Relaxed structures: Fm-3m Pt(100) on Fm-3m Pd(100)

5 cells of Pt(100) on 5 of Pd(100), with [03-1] along [01-3]; the film is strained by −1.0% and −1.0% in the plane and +1.6% along its normal. The learned potential PET-MAD placed the film on the substrate, for up to three pairs of terminations. DFT then relaxed up to 6 Å on each side of the interface, with the rest of the substrate held and the rest of the film rigid, and the same atoms of each slab alone.

The interface (Pd30Pt30), relaxed in r2SCAN+rVV10:
60
Lattice="2.7557 5.5115 0 -5.5115 2.7557 0 0 0 35.84" pbc="T T F"
Pd -1.376 1.379 7.018
Pd -4.132 4.134 7.018
Pd -1.376 4.134 7.018
Pd 1.38 4.134 7.018
Pd -1.376 6.89 7.018
Pd -5.511 2.756 8.937
Pd -2.755 2.756 8.937
Pd 0.001 2.756 8.937
Pd -2.755 5.512 8.937
Pd 0.001 5.512 8.937
Pd -1.377 1.379 10.869
Pd -4.132 4.135 10.869
Pd -1.377 4.135 10.869
Pd 1.379 4.135 10.869
Pd -1.377 6.891 10.869
Pd 0.005 2.748 12.796
Pd -2.746 2.752 12.806
Pd -2.754 5.502 12.807
Pd 0.008 5.5 12.805
Pd -2.753 8.264 12.807
Pd -1.364 6.873 14.701
Pd -1.337 1.379 14.764
Pd -1.354 4.083 14.764
Pd 1.352 4.105 14.758
Pd -4.138 4.151 14.76
Pd -2.664 5.481 16.649
Pd -2.757 8.158 16.649
Pd -2.829 2.754 16.664
Pd 0.03 5.564 16.661
Pd 0.021 2.714 16.942
Pt -1.346 6.822 18.734
Pt -0.277 0.786 19
Pt -1.853 2.987 18.997
Pt 0.355 4.575 18.988
Pt -3.578 5.111 18.989
Pt -3.8 3.195 20.923
Pt -1.625 4.905 20.922
Pt 0.567 6.513 20.925
Pt -3.236 7.093 20.921
Pt 0.043 2.674 20.967
Pt -0.222 0.734 22.911
Pt -1.887 2.936 22.911
Pt 0.316 4.599 22.911
Pt -3.533 5.154 22.911
Pt -1.332 6.8 22.906
Pt 0.048 2.665 24.894
Pt -3.811 3.216 24.894
Pt -1.606 4.87 24.894
Pt 0.599 6.523 24.894
Pt -3.259 7.074 24.894
Pt -0.229 0.735 26.885
Pt -1.882 2.939 26.885
Pt 0.323 4.593 26.885
Pt -3.535 5.144 26.885
Pt -1.331 6.797 26.885
Pt 0.046 2.664 28.826
Pt -3.812 3.215 28.826
Pt -1.608 4.868 28.826
Pt 0.597 6.522 28.826
Pt -3.261 7.073 28.826

The strained slab of Fm-3m Pt(100) alone (Pt30), relaxed in r2SCAN+rVV10:
30
Lattice="2.7557 5.5115 0 -5.5115 2.7557 0 0 0 23.04" pbc="T T F"
Pt -0.204 0.691 6.614
Pt -1.857 2.895 6.614
Pt 0.347 4.548 6.614
Pt -3.511 5.1 6.614
Pt -1.306 6.753 6.614
Pt 0.072 2.619 8.55
Pt -3.786 3.171 8.549
Pt -1.582 4.824 8.549
Pt 0.623 6.478 8.549
Pt -3.235 7.029 8.549
Pt -0.204 0.69 10.526
Pt -1.857 2.895 10.526
Pt 0.348 4.548 10.526
Pt -3.511 5.1 10.526
Pt -1.306 6.753 10.526
Pt 0.073 2.619 12.512
Pt -3.786 3.171 12.512
Pt -1.581 4.824 12.512
Pt 0.624 6.478 12.512
Pt -3.234 7.029 12.512
Pt -0.203 0.689 14.502
Pt -1.857 2.894 14.502
Pt 0.348 4.547 14.502
Pt -3.51 5.098 14.502
Pt -1.306 6.752 14.502
Pt 0.071 2.618 16.443
Pt -3.787 3.17 16.443
Pt -1.583 4.823 16.443
Pt 0.622 6.476 16.443
Pt -3.236 7.028 16.443
